Relaxed structures: Pnma NiSi(001) on 4H SiC(11-20)

3 cells of NiSi(001) on 1 of SiC(11-20), with [100] along [1-100]; the film is strained by +4.2% and +0.8% in the plane and −2.5% along its normal. The learned potential PET-MAD placed the film on the substrate, for up to three pairs of terminations. DFT then relaxed up to 6 Å on each side of the interface, with the rest of the substrate held and the rest of the film rigid, and the same atoms of each slab alone.

The strained slab of Pnma NiSi(001) alone (30 Ni and 30 Si atoms), relaxed in r2SCAN+rVV10:
60
Lattice="5.3243 0 0 0 10.0628 0 0 0 25.6" pbc="T T F"
Si 2.752 9.22 6.639
Si 2.252 2.449 7.173
Si 2.248 5.93 7.167
Ni 3.917 7.413 7.25
Ni 3.918 0.963 7.25
Ni 3.865 4.193 7.362
Ni 1.36 0.518 7.806
Ni 1.36 7.86 7.807
Ni 1.299 4.189 8.009
Si 5.1 2.496 8.319
Si 5.103 5.885 8.32
Si 4.891 9.22 8.332
Si 3.082 0.787 9.364
Si 3.082 7.59 9.364
Si 3.063 4.189 9.469
Ni 1.464 2.431 9.858
Ni 1.464 5.946 9.86
Ni 1.403 9.22 9.921
Ni 4.133 2.489 10.567
Ni 4.133 5.888 10.568
Ni 4.125 9.22 10.586
Si 0.472 0.826 11.149
Si 0.498 4.188 11.091
Si 0.472 7.552 11.149
Si 2.385 2.511 12.058
Si 2.385 5.865 12.058
Si 2.385 9.219 12.058
Ni 4.069 0.834 12.601
Ni 4.069 4.188 12.601
Ni 4.069 7.542 12.601
Ni 1.407 0.833 13.3
Ni 1.407 4.187 13.3
Ni 1.407 7.541 13.3
Si 5.047 2.51 13.843
Si 5.047 5.865 13.843
Si 5.047 9.219 13.843
Si 3.147 0.836 14.758
Si 3.147 4.19 14.758
Si 3.147 7.544 14.758
Ni 1.474 2.512 15.31
Ni 1.474 5.866 15.31
Ni 1.474 9.22 15.31
Ni 4.101 2.512 15.997
Ni 4.101 5.867 15.997
Ni 4.101 9.221 15.997
Si 0.43 0.835 16.474
Si 0.43 4.189 16.474
Si 0.43 7.544 16.474
Si 2.362 2.513 17.523
Si 2.362 5.868 17.523
Si 2.362 9.222 17.523
Ni 3.988 0.836 17.952
Ni 3.988 4.191 17.952
Ni 3.988 7.545 17.952
Ni 1.262 0.837 18.617
Ni 1.262 4.191 18.617
Ni 1.262 7.545 18.617
Si 5.087 2.513 18.918
Si 5.087 5.867 18.918
Si 5.087 9.221 18.918
